Relaxed structures: In0.1875Al0.6875Ga0.125As0.375P0.625/GaAs0.8125P0.1875 on GaAs(001)

Each layer is strained to the substrate's lattice, and an alloy is one quasirandom cell.

Bulk In0.1875Al0.6875Ga0.125As0.375P0.625, strained in its (001) plane (11 Al, 6 As, 2 Ga, 3 In and 10 P atoms), relaxed in r2SCAN+rVV10:
32
Lattice="7.9917 0 0 0 7.9917 0 0 0 11.1398" pbc="T T T"
In 3.971 7.959 0.621
Al 0.019 0.015 0.678
Al 0.01 3.981 0.744
Al 3.981 4.025 0.686
P 5.985 3.921 2
As 6.068 0.086 2.115
P 2 4.014 2.083
As 1.916 7.98 2.207
Al 2.019 2.079 3.492
Ga 5.975 2.082 3.492
Al 1.973 5.918 3.541
In 6.024 5.924 3.542
P 3.997 2.116 4.817
As 0.001 2.024 4.924
P 3.899 5.885 4.901
P 0.101 5.977 5.003
In 3.981 0.021 6.267
Al 0.013 4.033 6.331
Al 3.982 3.986 6.285
Al 0.014 7.958 6.325
P 2 3.991 7.636
P 5.993 4.004 7.611
P 1.915 7.982 7.744
P 6.074 7.971 7.715
Al 1.969 2.026 8.97
Al 6.026 2.025 8.965
Ga 5.98 5.95 9.014
Al 2.017 5.95 9.014
As 3.989 2.11 10.31
P 3.996 5.878 10.335
As 0.011 2.024 10.42
As 0.003 5.966 10.447

A superlattice of the two layers (16 Al, 29 As, 27 Ga, 5 In and 19 P atoms), relaxed in r2SCAN:
96
Lattice="7.9917 0 0 0 7.9917 0 0 0 33.429" pbc="T T T"
Al 0.028 0.017 0.685
Al 0.017 3.977 0.725
Al 3.974 4.025 0.716
In 3.962 7.952 0.65
P 5.997 3.919 1.994
As 6.075 0.091 2.115
P 1.989 4.014 2.091
As 1.909 7.98 2.225
Al 2.016 2.082 3.498
Ga 5.982 2.086 3.491
Al 1.968 5.916 3.548
In 6.031 5.925 3.534
P 3.999 2.119 4.811
As 0.002 2.024 4.926
P 3.903 5.884 4.891
P 0.1 5.976 5.005
In 3.984 0.021 6.256
Al 0.014 4.032 6.326
Al 3.985 3.988 6.276
Al 0.015 7.957 6.321
P 2.002 3.993 7.621
P 5.995 4.003 7.599
P 1.916 7.982 7.734
P 6.076 7.971 7.707
Al 1.97 2.029 8.953
Al 6.03 2.027 8.952
Al 2.016 5.949 8.999
Ga 5.983 5.947 9.001
As 3.991 2.111 10.285
P 3.996 5.877 10.31
As 0.014 2.034 10.406
As 0.005 5.959 10.435
In 3.97 7.959 11.73
Al 0.02 0.017 11.786
Al 3.985 4.026 11.797
Al 0.011 3.981 11.886
P 5.969 3.92 13.129
As 6.07 0.088 13.214
P 2.022 4.016 13.209
As 1.914 7.98 13.308
Al 2.036 2.069 14.597
Ga 5.951 2.069 14.606
Al 1.991 5.932 14.652
In 6.005 5.938 14.652
As 0.002 2.044 15.988
P 3.99 2.023 15.963
P 3.899 5.982 16.046
P 0.101 5.963 16.072
Ga 3.977 0.02 17.306
Ga 3.975 3.986 17.342
Ga 0.017 7.966 17.349
Ga 0.015 4.034 17.421
As 5.98 7.98 18.726
As 2.011 0.011 18.767
As 2.017 3.992 18.804
As 5.97 4.014 18.763
Ga 5.992 1.993 20.136
Ga 1.998 1.994 20.184
Ga 2.051 6.003 20.193
Ga 5.939 6.003 20.186
As 4.007 1.994 21.556
As 7.98 1.996 21.571
P 3.998 6.001 21.557
As 7.989 5.999 21.557
Ga 3.999 4.042 22.912
Ga 3.999 7.948 22.916
Ga 7.988 4.002 22.976
Ga 7.988 7.988 22.98
As 2.024 7.986 24.35
As 2.022 4.002 24.353
As 5.969 4.004 24.359
As 5.967 7.985 24.355
Ga 2.055 1.994 25.76
Ga 5.935 1.994 25.76
Ga 2.05 5.998 25.766
Ga 5.941 5.998 25.767
P 3.996 1.993 27.132
As 7.99 1.983 27.117
P 3.998 5.996 27.128
As 7.989 6.006 27.112
Ga 3.998 3.997 28.443
Ga 7.987 4.003 28.487
Ga 3.997 7.987 28.459
Ga 7.988 7.98 28.546
As 2 4.007 29.854
As 5.989 3.998 29.873
As 2.023 7.969 29.912
As 5.967 7.977 29.926
Ga 1.996 2.018 31.251
Ga 5.996 2.015 31.294
Ga 2.031 5.959 31.325
Ga 5.956 5.961 31.332
As 3.973 2.106 32.648
As 0.024 2.008 32.696
P 3.99 5.872 32.663
As 0 5.981 32.736
